Relaxed structures from a DFT study of interstitial H near the interface of amorphous SiO2 on amorphous InGaZnO4

They can include metastable forms and reference structures, such as a clean host or a free molecule. Learned potentials proposed many of the starting structures, and made any amorphous part.

A periodic cell (Ga40HIn40O300Si70Zn40, charge +1), relaxed in HSE06:
491
Lattice="11 11 0 -11 11 0 0 0 26.3236" pbc="T T T"
O -6.234 10.322 0.011
O 4.755 10.327 0.026
O -3.36 9.972 0.147
Si -1.668 10.1 0.067
Si 9.309 10.083 0.091
O 7.618 9.974 0.184
O -1.242 11.564 0.439
O 9.756 11.555 0.395
O -4.287 12.901 0.407
O 6.717 12.905 0.418
O 1.569 7.492 0.524
O 1.554 18.498 0.529
Zn -2.151 2.158 0.572
Zn 0.44 5.811 0.588
Zn -2.162 13.163 0.592
O -6.358 14.763 0.562
O 4.65 14.766 0.57
Zn 0.434 16.81 0.589
O 2.162 2.503 0.722
Ga -4.713 11.156 0.708
Ga 6.27 11.165 0.724
O 2.166 13.502 0.728
O 2.131 10.447 0.819
O -8.853 10.454 0.82
In -5.604 5.809 0.923
In 5.395 5.804 0.916
O -1.466 6.054 0.998
O -1.471 17.053 1
O -4.348 7.467 1.109
O 6.652 7.46 1.116
O -0.986 9.044 1.123
O -1.004 20.056 1.169
In -2.373 7.623 1.853
Ga 0.94 8.735 1.901
In -2.379 18.61 1.874
Ga 0.931 19.729 1.919
Zn 3.004 3.874 1.972
Zn 2.999 14.879 1.978
O -1.936 3.224 2.167
O 1.055 4.736 2.189
In -9.091 12.01 2.2
In 1.903 12.01 2.2
O -1.94 14.228 2.185
O 1.052 15.737 2.192
O -4.948 10.779 2.469
O 6.042 10.788 2.488
O 4.324 5.415 2.678
Zn -6.387 9.392 2.727
Zn 4.611 9.395 2.739
O 4.323 16.412 2.68
O -8.28 8.471 2.849
O 2.728 8.473 2.847
Ga -0.302 3.608 2.86
Ga -0.305 14.611 2.87
O -0.015 7.501 3.083
O -10.249 10.261 3.127
O 0.746 10.261 3.123
O -0.027 18.494 3.093
O -5.005 13.839 3.195
O 6 13.833 3.208
O 0.447 2.008 3.319
O 0.457 13.016 3.333
O -7.488 10.942 3.36
O 3.502 10.946 3.364
O -7.871 13.537 3.443
O 3.133 13.543 3.447
Zn 7.863 13.485 3.437
Zn -3.142 13.497 3.463
O -2.829 8.557 3.64
O 8.164 8.559 3.653
Zn 3.668 6.997 3.758
Zn -3.588 10.305 3.845
Ga -5.449 15.51 3.8
Ga 5.55 15.507 3.799
Zn 3.663 17.997 3.755
O -3.985 5.606 3.922
Zn 0.81 5.912 3.883
Zn 7.415 10.31 3.852
O -3.986 16.611 3.926
Zn 0.803 16.912 3.895
In -5.962 12.204 4.016
In 5.031 12.204 4.029
Ga 2.232 9.85 4.163
Ga -8.761 9.854 4.166
O -2.45 11.846 4.237
O 8.555 11.851 4.238
O -5.858 8.219 4.266
O 5.142 8.224 4.287
O -0.634 4.524 4.496
O -0.638 15.53 4.503
In -0.362 0.626 4.658
In -0.371 11.621 4.652
Zn -4.157 7.399 4.837
Zn 6.845 7.402 4.846
In -1.046 8.168 4.767
In -1.05 19.169 4.778
O 2.415 6.142 4.943
O 2.416 17.135 4.94
Ga -8.44 13.202 5.173
Ga 2.541 13.203 5.164
O -4.83 10.894 5.268
O 6.179 10.904 5.282
In -2.577 4.944 5.358
O -9.265 11.563 5.408
O 1.724 11.564 5.414
In -2.589 15.948 5.375
O -6.238 15.582 5.464
O 4.761 15.573 5.461
O -3.706 14.175 5.601
O 7.296 14.182 5.624
O -8.371 9.016 5.718
O 2.612 9.017 5.72
O -0.476 9.846 5.72
O -0.47 20.849 5.719
O -2.409 6.956 5.816
O -2.415 17.961 5.825
O -6.743 12.881 5.909
O 4.228 12.863 5.917
Zn -5.945 9.32 5.973
Zn 5.077 9.321 5.99
O 0.182 7.023 6.109
O 0.185 18.021 6.11
O -0.908 1.868 6.315
O 1.87 3.557 6.265
Zn -0.129 3.657 6.33
Ga 3.15 4.978 6.289
O -0.908 12.875 6.296
O 1.868 14.552 6.28
Zn -0.136 14.667 6.331
Ga 3.15 15.982 6.284
In -3.086 12.256 6.352
In 7.916 12.254 6.353
Ga 1.886 7.522 6.515
Ga 1.888 18.532 6.525
Ga -5.35 14.528 6.748
Ga 5.657 14.538 6.749
O -4.771 7.957 6.952
O 6.239 7.969 6.991
O -1.559 4.792 7.286
In -8.992 10.493 7.262
In 2.004 10.488 7.256
O -1.561 15.793 7.287
O 2.986 6.378 7.451
Ga -0.996 6.633 7.506
O -2.834 10.533 7.47
O 8.175 10.54 7.487
O 2.987 17.377 7.453
Ga -0.987 17.629 7.514
Zn -0.971 9.84 7.6
O -6.748 10.162 7.567
O 4.243 10.162 7.566
Ga 4.502 11.983 7.646
O -4.864 12.847 7.622
O 6.123 12.854 7.62
Zn -0.955 20.837 7.598
O -4.432 4.914 7.724
Ga -6.485 11.982 7.65
O -4.415 15.909 7.7
Ga -3.48 8.863 7.877
Ga 7.54 8.866 7.91
O -7.006 14.895 7.903
O 3.991 14.889 7.89
O 1.59 8.623 8.196
O -8.243 12.262 8.198
O 1.583 19.626 8.185
Zn -0.645 1.659 8.339
O -1.795 8.132 8.257
O 2.747 12.257 8.255
Zn -0.639 12.664 8.306
O -1.774 19.135 8.261
Zn 5.719 6.627 8.401
Zn -5.305 6.655 8.386
O 0.319 10.993 8.438
Ga 2.375 14.043 8.425
Ga 2.395 3.023 8.452
O -10.681 10.991 8.45
O -2.51 13.227 8.465
O 8.476 13.234 8.481
Ga -3.032 4.037 8.601
Ga -3.029 15.031 8.607
O 0.561 3.259 8.735
O 0.546 14.259 8.729
O 0.356 6.179 8.794
O 0.357 17.158 8.791
In 2.304 6.962 9.398
Ga -4.163 12.471 9.427
Ga 6.809 12.496 9.415
In 2.277 17.967 9.404
O 4.363 7.636 9.507
O -6.663 7.659 9.492
O -4.18 9.115 9.581
O 6.859 9.137 9.62
Ga -0.209 4.682 9.652
In -6.268 9.636 9.712
In 4.765 9.613 9.701
O -5.948 11.715 9.695
O 5.035 11.708 9.681
Ga -0.216 15.674 9.677
Zn -6.162 15.079 9.815
Zn 4.817 15.113 9.782
O -2.045 4.893 9.925
Zn 0.903 9.599 9.95
O -4.366 14.298 9.943
O -2.051 15.897 9.936
O 6.603 14.307 9.974
Zn 0.91 20.643 9.983
O 3.094 14.046 10.236
O -7.876 14.026 10.251
O -4.691 6.182 10.424
O -4.694 17.141 10.436
O 3.498 5.562 10.573
O 3.522 16.57 10.553
O -8.162 10.136 10.743
O 2.86 10.079 10.729
O -0.749 10.265 10.773
O 10.291 10.36 10.847
In 3.075 12.1 10.816
In -2.689 9.601 10.896
In 8.34 9.706 10.928
O -3.278 11.713 10.874
O 7.626 11.747 10.896
In -7.843 12.129 10.991
O 1.396 7.991 11.111
O 1.384 18.998 11.095
Ga -3.051 5.872 11.179
Ga -3.057 16.848 11.227
O 0.548 4.965 11.317
Ga 4.79 6.726 11.319
Ga -6.221 6.781 11.283
O 0.57 15.967 11.319
O -1.205 2.51 11.439
O -1.205 13.543 11.443
Zn 2.39 4.28 11.536
Zn 2.43 15.298 11.555
O -2.007 7.298 11.663
Ga -0.53 11.85 11.69
O -2.018 18.28 11.698
In -3.234 13.705 11.809
In 7.781 13.692 11.808
Ga -0.4 0.894 11.853
O 1.217 12.403 11.869
O 1.292 1.594 11.994
O -6.256 8.518 12.051
O 4.753 8.472 12.083
In 0.146 6.879 12.336
O -5.247 13.489 12.36
In 0.142 17.897 12.355
O -3.366 4.675 12.543
O 5.777 13.608 12.533
Zn -0.375 3.818 12.625
O -3.414 15.658 12.589
In -8.313 8.942 12.733
In 2.7 8.907 12.699
Zn -0.246 14.776 12.658
O -3.434 9.439 12.827
O 7.551 9.488 12.84
O 3.605 12.113 12.907
O 4.565 5.709 13.079
O -7.376 12.133 13.056
O 4.562 16.788 13.067
O -1.075 11.02 13.336
O 2.199 6.878 13.407
O 9.923 11.041 13.411
O 2.187 17.922 13.423
O 2.449 4.182 13.47
Ga -5.254 9.175 13.539
Ga 5.75 9.18 13.545
Si -5.867 12.531 13.538
Si 5.057 12.502 13.482
O 2.466 15.231 13.451
O -0.739 5.487 13.647
Zn -2.477 7.871 13.55
Zn -3.106 11.209 13.64
O -0.695 16.448 13.643
Zn -2.486 18.903 13.555
O -0.552 8.378 13.675
O -5.07 11.115 13.662
O 5.91 11.156 13.678
Zn 7.912 11.218 13.729
O -0.589 19.387 13.699
O -9.638 10.159 13.769
O 1.362 10.216 13.817
In 5.954 15.35 13.777
Si 3.122 5.629 13.909
In 1.724 12.458 13.914
In -5.048 15.22 13.89
Si 3.1 16.66 13.895
In 1.925 2.031 14.002
O -2.739 13.076 13.976
O 8.225 13.108 14.01
Si -0.206 9.876 14.125
O -0.13 2.664 14.157
O -0.073 13.572 14.177
Si -0.17 20.878 14.154
O -4.36 7.719 14.407
O 6.658 7.796 14.47
O -6.917 9.213 14.522
O 4.059 9.258 14.515
O -5.877 13.533 14.776
O 4.914 13.501 14.785
Si -1.525 2.538 14.978
Si -1.508 13.503 14.956
Si -1.22 5.439 15.187
Si -1.211 16.423 15.168
H 4.096 13.465 15.326
O -2.341 6.625 15.383
O -2.33 17.606 15.354
O -1.889 4.018 15.538
O -4.615 5.237 15.495
O 3.431 5.648 15.495
O -1.861 14.987 15.5
O -4.639 16.299 15.517
O 3.457 16.645 15.484
Si -3.99 6.686 15.613
Si -3.967 17.71 15.633
O -0.694 10.016 15.67
O -0.669 21.018 15.707
O 2.487 12.82 15.755
O -8.89 12.96 15.969
O 0.045 5.69 16.136
Si 4.075 9.647 16.105
Si -6.939 9.665 16.093
O -1.297 1.535 16.216
O -1.295 12.517 16.211
O 0.027 16.682 16.15
O -5.627 10.581 16.3
O 5.345 10.629 16.295
O -8.253 10.47 16.539
O -3.123 10.747 16.526
O 7.87 10.776 16.494
O 2.747 10.393 16.637
Si -1.526 10.986 16.66
Si 9.482 11.001 16.663
Si 3.602 5.116 17.021
Si 3.587 16.114 17.01
O -4.335 7.316 17.051
O 6.744 7.323 17.098
O -6.75 8.412 17.08
O 4.333 8.389 17.051
Si 2.535 11.943 17.106
Si -8.533 11.963 17.149
O -6.63 14.72 17.063
O 4.362 14.701 17.061
Si -4.511 11.181 17.274
Si 6.49 11.189 17.268
O -4.707 12.778 17.413
O 6.279 12.792 17.413
O 2.103 4.981 17.636
Si 0.58 5.515 17.637
O 2.088 15.94 17.611
Si 0.571 16.501 17.643
Si 5.336 7.446 17.89
Si -5.723 7.463 17.878
Si -6.061 13.516 17.947
O 4.494 6.08 17.978
O 1.204 12.073 17.998
O -7.226 12.399 18.017
Si 4.945 13.527 17.995
O 4.466 17.074 17.975
O 3.774 12.408 18.053
O -1.03 10.738 18.165
O 9.908 10.754 18.189
O -9.74 11.895 18.218
O 0.535 6.999 18.284
O 0.555 17.982 18.297
O -0.395 4.532 18.479
O -0.398 15.522 18.497
O 6.43 10.537 18.742
O -4.556 10.537 18.754
Si -0.031 11.729 18.971
Si -0.086 0.694 19.051
O -0.912 2.063 19.28
O -5.251 8.064 19.311
O 5.765 8.065 19.329
O -0.906 13.047 19.289
O -5.679 14.086 19.419
O 5.337 14.113 19.443
O 2.573 8.09 19.604
O 2.585 19.075 19.621
Si 1.118 7.386 19.724
Si 1.133 18.369 19.738
Si -0.647 3.571 19.753
Si -0.657 14.558 19.768
Si -5.15 9.586 19.903
Si 5.853 9.589 19.91
O -6.679 9.935 20.315
O 4.321 9.925 20.327
O 0.483 11.04 20.325
O 3.119 4.067 20.451
O 0.139 8.427 20.477
O -10.739 11.024 20.468
O 3.111 15.02 20.463
O 0.151 19.395 20.503
O 1.285 6.04 20.587
O 1.307 17.017 20.59
O 0.662 3.517 20.684
O -1.883 4.105 20.675
O 0.65 14.504 20.705
Si -6.306 14.851 20.674
Si 4.689 14.864 20.704
O -1.899 15.077 20.686
O 5.301 5.342 20.88
Si -7.685 8.809 20.87
Si 3.313 8.79 20.869
O 5.26 16.367 20.891
Si 1.758 4.596 21.104
Si 1.757 15.573 21.118
O -4.304 9.758 21.258
Si 0.627 9.753 21.279
O 6.707 9.78 21.255
Si 0.599 20.719 21.336
O 4.039 7.623 21.733
O 2.168 9.531 21.735
O -8.831 9.574 21.709
O -6.952 7.661 21.759
O -6.059 14 22.022
O 4.956 14.007 22.042
Si -5.985 6.414 22.096
Si 5.017 6.386 22.077
Si -2.174 3.985 22.261
Si -2.199 14.947 22.27
O -4.521 6.964 22.447
O 6.461 6.972 22.446
O -3.479 14.01 22.528
O 7.533 14.069 22.531
O -0.236 9.943 22.606
O 1.904 4.734 22.699
O 1.913 15.723 22.71
O -0.172 20.803 22.73
O -2.096 8.079 22.83
Si -4.285 10.361 22.776
Si 6.757 10.371 22.778
O -2.105 19.027 22.833
O -4.974 11.821 22.865
O 6.098 11.844 22.869
O -0.849 3.436 23
O -2.435 5.443 22.969
Si -4.915 13.417 22.992
Si 6.118 13.44 23.003
O -0.864 14.419 23.009
O -2.485 16.399 22.981
O -2.714 10.63 23.095
O 8.34 10.595 23.077
Si -3.122 6.902 23.207
Si -3.148 17.869 23.212
O 4.364 5.549 23.328
O 4.364 16.571 23.346
Si -1.576 9.531 23.367
Si 9.428 9.459 23.404
O -4.933 9.357 23.836
O 6.097 9.383 23.847
Si 2.913 5.062 23.898
Si 2.915 16.066 23.912
O -5.231 13.876 24.517
O 5.787 13.885 24.526
Si -0.441 3.463 24.57
Si -0.447 14.459 24.577
O 2.37 6.351 24.731
O 2.359 17.35 24.743
O 0.721 2.375 24.83
O 2.955 3.7 24.788
O -3.381 6.933 24.817
O 0.724 13.38 24.834
O 2.963 14.702 24.799
O -3.408 17.912 24.821
O -1.263 9.493 24.943
O -1.331 20.402 24.99
O -8.172 9.092 25.081
O 2.831 9.093 25.079
O -8.032 11.928 25.108
O 2.964 11.927 25.113
O -0.116 4.95 25.17
O -0.125 15.951 25.168
O -1.876 3.199 25.317
O -1.875 14.192 25.332
Si 2.233 2.372 25.427
Si 2.235 13.375 25.433
In -2.299 5.282 25.647
In -4.811 8.45 25.62
In 6.197 8.452 25.625
Si 2.76 7.583 25.708
In -2.306 16.276 25.653
Si 2.751 18.586 25.717
Si -7.838 10.489 25.883
Si 3.155 10.487 25.887
Si -5.059 14.214 26.086
Si 5.951 14.222 26.096
O -6.696 7.288 26.192
O 4.314 7.289 26.18
O -4.128 4.566 26.316
O -4.136 15.555 26.308

A periodic cell (Ga40HIn40O300Si70Zn40, charge -1), relaxed in HSE06:
491
Lattice="11 11 0 -11 11 0 0 0 26.3236" pbc="T T T"
O -6.232 10.336 0.001
O -4.12 15.563 0.003
Si -1.689 10.086 0.092
Si 9.319 10.09 0.088
O -3.378 9.977 0.176
O 7.629 9.977 0.169
O -1.248 11.56 0.398
O 9.753 11.566 0.396
O -4.285 12.903 0.397
O 6.712 12.911 0.385
O 1.551 7.506 0.526
O 4.642 14.779 0.543
O 1.565 18.502 0.539
Zn -2.16 2.167 0.591
Zn 0.437 5.812 0.6
Zn -2.154 13.163 0.594
O -6.35 14.771 0.552
Zn 0.444 16.812 0.604
O 2.171 2.511 0.736
Ga -4.728 11.167 0.725
Ga 6.279 11.172 0.705
O 2.17 13.525 0.707
O -8.84 10.471 0.833
O 2.149 10.484 0.803
In -5.605 5.808 0.93
In 5.397 5.806 0.928
O -1.467 6.057 1.003
O -1.459 17.059 1.005
O -4.331 7.45 1.108
O 6.666 7.454 1.112
O -1.008 9.053 1.166
O -0.996 20.059 1.162
In -2.371 7.605 1.899
Ga 0.918 8.721 1.932
In -2.364 18.614 1.89
Zn 2.987 3.885 1.999
Zn 2.988 14.891 1.985
Ga 0.933 19.723 1.95
O -1.951 3.227 2.184
O 1.044 4.74 2.197
In -9.089 12.014 2.222
In 1.903 12.026 2.189
O -1.959 14.23 2.185
O 1.046 15.744 2.202
O -4.97 10.781 2.481
O 6.05 10.793 2.462
O 4.312 5.405 2.674
Zn 4.614 9.4 2.728
O 4.316 16.415 2.681
O 2.702 8.475 2.838
Zn -6.406 9.4 2.771
Ga -0.315 3.613 2.874
O -8.299 8.477 2.881
Ga -0.32 14.62 2.874
O -0.053 7.494 3.098
O -10.254 10.267 3.141
O 0.74 10.263 3.114
O -0.043 18.494 3.107
O -5.02 13.828 3.191
O 5.985 13.853 3.18
O 0.437 2.01 3.321
O 3.509 10.945 3.334
O 0.422 13.005 3.287
O -7.505 10.943 3.397
O 3.112 13.535 3.428
O -7.882 13.538 3.461
Zn -3.15 13.503 3.484
Zn 7.851 13.519 3.489
Zn 3.647 7 3.744
O -2.845 8.563 3.663
O 8.163 8.57 3.652
Ga -5.454 15.503 3.799
Ga 5.551 15.518 3.811
Zn 3.647 17.993 3.779
O -3.985 5.622 3.926
Zn 0.781 5.916 3.922
Zn -3.607 10.307 3.866
Zn 7.408 10.319 3.852
O -3.993 16.606 3.916
Zn 0.791 16.914 3.936
In -5.971 12.206 4.046
In 5.03 12.214 4.004
O 5.132 8.21 4.239
Ga -8.784 9.864 4.214
Ga 2.233 9.872 4.156
O -2.456 11.839 4.245
O 8.548 11.857 4.247
O -5.877 8.213 4.285
O -0.649 4.534 4.501
O -0.651 15.535 4.503
In -0.365 11.627 4.648
In -0.37 0.631 4.67
Zn 6.831 7.4 4.841
In -1.059 8.187 4.795
In -1.06 19.179 4.802
O 2.415 6.132 4.93
Zn -4.175 7.401 4.868
O 2.409 17.144 4.963
O 6.141 10.889 5.243
Ga -8.448 13.204 5.196
Ga 2.558 13.212 5.171
O -4.861 10.874 5.275
In -2.594 4.96 5.398
O -9.27 11.566 5.439
O 1.741 11.562 5.378
In -2.601 15.95 5.387
O -6.239 15.569 5.46
O 4.764 15.605 5.471
O -3.703 14.163 5.578
O 7.298 14.186 5.573
O 2.627 9.014 5.695
O -0.451 9.856 5.734
O -0.461 20.855 5.732
O -2.42 6.973 5.832
O -8.401 9.017 5.765
O -2.429 17.963 5.812
Zn 5.043 9.32 5.949
O -6.757 12.878 5.937
O 4.259 12.897 5.886
Zn -5.967 9.309 6.003
O 0.184 7.011 6.095
O 0.175 18.03 6.133
O 1.865 14.575 6.224
O -0.896 1.896 6.301
O 1.874 3.57 6.272
Zn -0.12 3.684 6.341
Ga 3.154 4.991 6.288
O -0.884 12.881 6.287
Ga 3.143 15.986 6.308
In -3.05 12.27 6.369
In 7.931 12.283 6.364
Zn -0.119 14.678 6.36
Ga 1.883 7.539 6.519
Ga 1.864 18.541 6.599
Ga -5.355 14.522 6.758
Ga 5.64 14.548 6.761
O 6.213 7.95 6.925
O -4.785 7.943 6.965
In 2.008 10.497 7.247
O -1.541 4.801 7.291
In -9.002 10.499 7.32
O -1.561 15.799 7.281
O 2.99 6.392 7.444
O -2.827 10.515 7.44
O 8.153 10.519 7.413
Ga -0.981 6.634 7.517
O 4.24 10.17 7.527
O 2.952 17.365 7.494
Ga -0.991 17.627 7.542
Zn -0.953 9.842 7.63
O -6.773 10.155 7.591
Ga 4.516 11.992 7.631
O -4.858 12.833 7.61
O 6.144 12.863 7.59
Zn -0.979 20.864 7.621
O -4.391 4.92 7.688
Ga -6.483 11.971 7.679
O -4.391 15.905 7.664
Ga -3.471 8.85 7.861
Ga 7.512 8.853 7.858
O -6.983 14.93 7.91
O 3.991 14.904 7.899
O 2.749 12.283 8.143
O 1.565 8.629 8.155
O -1.796 19.142 8.238
Zn -0.621 1.69 8.329
Zn 5.644 6.618 8.338
O -1.786 8.133 8.251
O -8.233 12.29 8.262
Zn -0.608 12.679 8.319
O 1.588 19.623 8.267
Zn -5.267 6.63 8.446
O -10.695 11.013 8.445
O 0.334 11.007 8.442
O -2.493 13.215 8.428
Ga 2.424 3.073 8.48
O 8.492 13.232 8.452
Ga 2.389 14.035 8.486
Ga -3.049 4.023 8.636
Ga -3.015 15.022 8.602
O 0.582 3.282 8.747
O 0.548 14.296 8.688
O 0.353 6.183 8.799
O 0.352 17.171 8.808
In 2.271 7.01 9.41
Ga -4.151 12.454 9.409
Ga 6.829 12.462 9.413
O -6.664 7.618 9.528
O 4.353 7.638 9.472
In 2.293 17.889 9.481
O -4.172 9.089 9.563
O 6.819 9.111 9.552
O 5.047 11.715 9.621
Ga -0.219 4.692 9.671
In -6.245 9.598 9.748
In 4.758 9.617 9.659
O -5.941 11.69 9.678
Ga -0.209 15.691 9.707
O -2.055 4.89 9.943
O -4.333 14.27 9.915
O 6.613 14.29 9.938
Zn 4.798 15.059 9.88
Zn -6.099 15.173 9.865
O -2.06 15.915 9.927
Zn 0.933 9.675 10
Zn 0.886 20.495 10.038
O 3.097 14.011 10.245
O -7.826 14.093 10.265
O -4.852 16.96 10.39
O -4.686 6.178 10.453
O 3.398 5.636 10.601
O 2.884 10.079 10.638
O -8.156 10.155 10.744
O -0.788 10.252 10.743
O 3.538 16.51 10.674
O 7.689 11.67 10.837
O -0.726 21.265 10.796
In 8.318 9.523 10.93
In -2.697 9.568 10.901
O -3.306 11.68 10.855
In 3.165 12.094 10.918
In -7.837 12.169 10.899
O 1.383 8.036 11.12
Ga -3.16 16.837 11.18
O 1.508 18.916 11.194
O 0.542 4.958 11.325
Ga -3.074 5.804 11.257
Ga -6.211 6.782 11.335
Ga 4.732 6.752 11.318
O 0.612 15.906 11.318
O -1.237 2.497 11.432
O -1.234 13.507 11.395
Zn 2.401 4.3 11.582
O -2.353 18.4 11.561
Ga -0.462 0.846 11.727
O -2.021 7.236 11.711
Ga -0.531 11.824 11.69
O 1.23 12.213 11.8
In 7.732 13.617 11.839
In -3.261 13.667 11.806
Zn 2.468 15.209 11.798
O 1.265 1.513 11.902
O -6.155 8.591 12.025
O 4.778 8.493 12.069
O 5.694 13.396 12.327
O -5.305 13.488 12.298
In 0.188 6.878 12.368
Zn -0.314 3.762 12.623
O -3.506 4.589 12.572
Zn -0.382 14.837 12.593
O -3.446 15.635 12.552
In 2.741 8.991 12.72
In -8.16 9.297 12.745
In 0.664 17.761 12.716
O -3.368 9.442 12.853
O 7.608 9.482 12.886
O 3.692 11.727 12.937
O -7.365 11.998 12.994
H 2.75 14.005 12.954
O 4.56 5.727 13.076
O 4.567 16.893 13.152
O -1.054 11.015 13.348
O 9.932 11.035 13.345
O 2.209 6.92 13.408
O 2.434 4.215 13.486
Ga -5.161 9.208 13.539
Si 5.073 12.418 13.496
Si -5.876 12.517 13.488
O 2.002 16.195 13.493
Zn -2.404 18.84 13.48
O -0.719 5.442 13.64
Zn -2.44 7.856 13.579
Ga 5.797 9.173 13.561
O -4.996 11.156 13.63
O -0.834 16.555 13.594
O -0.471 19.392 13.602
O -0.534 8.375 13.692
Zn -3.043 11.219 13.678
Zn 7.937 11.198 13.74
O 1.389 10.198 13.826
O 5.985 11.104 13.789
In 1.841 12.592 13.836
O 2.458 18.564 13.793
Si 3.107 5.647 13.905
O -9.638 10.368 13.857
In -5.082 15.229 13.873
In 5.814 15.18 13.858
In -9.19 12.657 13.975
O -2.734 13.103 13.974
O 8.243 13.091 14.018
Si 3.184 17.133 14.047
Si -0.164 9.877 14.133
O -0.091 13.638 14.065
Si -0.173 20.896 14.115
O -0.103 2.605 14.151
O 6.68 7.733 14.414
O -4.327 7.762 14.465
O 4.105 9.193 14.541
O -6.787 9.393 14.534
O -5.906 13.522 14.722
O 4.922 13.491 14.678
Si -1.468 13.533 14.916
Si -1.502 2.511 14.972
Si -1.193 5.411 15.178
Si -1.224 16.452 15.162
O -2.311 6.596 15.366
O -2.311 17.643 15.427
O -4.589 5.228 15.452
O 3.445 5.694 15.495
O -1.836 15.005 15.498
O -4.586 16.268 15.51
O -1.833 3.985 15.558
Si -3.96 6.657 15.605
O 3.567 16.853 15.589
Si -3.963 17.707 15.617
O -0.674 10.014 15.678
O -0.721 20.978 15.655
O 2.065 12.82 15.818
O -8.827 12.895 15.916
O 0.061 5.697 16.137
Si 4.072 9.639 16.11
Si -6.836 9.726 16.122
O 0.066 16.697 16.094
O -1.262 1.501 16.208
O -1.224 12.543 16.168
O 5.37 10.565 16.35
O -5.577 10.693 16.36
O -3.078 10.817 16.539
O -8.185 10.449 16.615
O 2.752 10.421 16.584
O 7.888 10.761 16.552
Si -1.471 11.025 16.647
Si 9.495 10.973 16.658
Si 3.611 5.14 17.007
O -6.597 8.439 17.048
O -6.609 14.747 17.032
O 4.417 14.804 17.035
O -4.247 7.238 17.085
O 6.695 7.35 17.06
O 4.255 8.39 17.098
Si 2.464 11.954 17.077
Si 3.641 16.2 17.062
Si -8.475 11.969 17.152
Si 6.496 11.2 17.281
Si -4.44 11.269 17.311
O 6.296 12.805 17.366
O -4.644 12.865 17.442
O 2.117 4.983 17.637
Si 0.596 5.517 17.634
O 2.123 16.004 17.613
Si 0.595 16.529 17.597
Si -5.625 7.476 17.894
Si 5.309 7.466 17.884
O 3.767 12.461 17.915
Si -6.027 13.571 17.939
Si 4.944 13.556 17.888
O 4.498 6.081 17.995
O -7.18 12.444 18.019
O 4.493 17.139 18.079
O 9.996 10.726 18.163
O -1.017 10.769 18.165
O -9.684 11.941 18.225
O 1.297 11.968 18.199
O 0.545 6.996 18.3
O 0.546 18.012 18.256
O -0.375 4.531 18.483
O -0.375 15.55 18.458
O -4.494 10.623 18.795
O 6.445 10.599 18.784
Si -0.037 0.699 19.031
Si -0.039 11.726 19.03
O -0.89 2.053 19.264
O -5.147 8.119 19.31
O 5.772 8.094 19.316
O -0.892 13.079 19.271
O 5.314 14.089 19.383
O -5.666 14.151 19.413
O 2.58 8.089 19.625
O 2.586 19.131 19.557
Si -0.634 3.561 19.745
Si 1.126 7.386 19.738
Si -0.635 14.592 19.733
Si 1.144 18.401 19.688
Si -5.098 9.635 19.909
Si 5.859 9.613 19.909
O -6.644 9.944 20.298
O 4.326 9.946 20.329
O 0.315 11.053 20.447
O 3.12 4.061 20.476
O 0.148 8.422 20.499
O -10.696 11.038 20.457
O 3.134 15.049 20.466
O 1.346 17.056 20.544
O 0.163 19.412 20.477
O 1.29 6.04 20.604
O 0.664 3.513 20.695
O -1.876 4.083 20.668
O 0.667 14.547 20.677
Si 4.713 14.843 20.656
Si -6.3 14.882 20.68
O -1.872 15.113 20.663
Si -7.664 8.816 20.822
O 5.281 5.38 20.89
Si 3.316 8.819 20.873
O 5.318 16.334 20.872
Si 1.757 4.594 21.119
Si 1.775 15.613 21.093
Si 0.606 9.744 21.326
O -4.277 9.795 21.279
O 6.707 9.774 21.265
Si 0.624 20.724 21.319
O -6.947 7.633 21.677
O -8.804 9.565 21.689
O 2.17 9.578 21.721
O 4.042 7.664 21.759
O -6.029 14.016 22.016
O 4.978 13.979 21.995
Si -5.977 6.397 22.05
Si 5.011 6.418 22.093
Si -2.173 14.974 22.246
Si -2.172 3.973 22.253
O -4.533 6.98 22.431
O 6.464 6.98 22.462
O -3.451 14.033 22.504
O 7.547 14.041 22.522
O 1.899 4.738 22.715
O -0.188 9.851 22.706
O 1.895 15.774 22.689
O -0.153 20.807 22.71
O -2.108 8.062 22.827
Si -4.249 10.382 22.799
Si 6.77 10.367 22.782
O -2.095 19.043 22.833
O -2.457 5.432 22.944
O -4.928 11.846 22.89
O 6.099 11.834 22.893
O -0.848 3.442 23.007
Si -4.881 13.445 22.989
Si 6.121 13.433 22.987
O -0.848 14.442 22.999
O -2.466 16.421 22.958
O -2.671 10.626 23.116
O 8.356 10.607 23.066
Si -3.14 6.889 23.196
Si -3.136 17.882 23.213
O 4.357 5.57 23.337
O 4.358 16.575 23.305
Si -1.572 9.49 23.406
Si 9.447 9.474 23.396
Si 2.91 5.075 23.911
O -4.905 9.375 23.852
O 6.128 9.372 23.853
Si 2.912 16.087 23.888
O -5.199 13.918 24.508
O 5.782 13.913 24.499
Si -0.443 3.474 24.578
Si -0.44 14.469 24.569
O 2.367 6.363 24.744
O 2.376 17.366 24.739
O 0.724 2.392 24.843
O 2.958 3.712 24.797
O -3.401 6.915 24.805
O 0.73 13.386 24.817
O 2.959 14.715 24.761
O -3.388 17.913 24.822
O -1.309 9.416 24.988
O -1.305 20.427 24.981
O -8.175 9.104 25.09
O 2.831 9.102 25.079
O -8.035 11.941 25.111
O 2.979 11.945 25.09
O -0.12 4.965 25.17
O -0.115 15.957 25.171
O -1.872 3.207 25.33
O -1.866 14.198 25.327
Si 2.236 2.385 25.442
Si 2.242 13.389 25.415
In -4.799 8.454 25.634
In 6.206 8.452 25.635
In -2.304 5.29 25.656
Si 2.754 7.599 25.722
In -2.295 16.28 25.664
Si 2.757 18.598 25.725
Si -7.836 10.503 25.891
Si 3.165 10.507 25.873
Si -5.045 14.227 26.086
Si 5.945 14.233 26.075
O -6.689 7.302 26.198
O 4.307 7.3 26.2
O -4.129 4.568 26.311
O 4.769 10.335 26.318
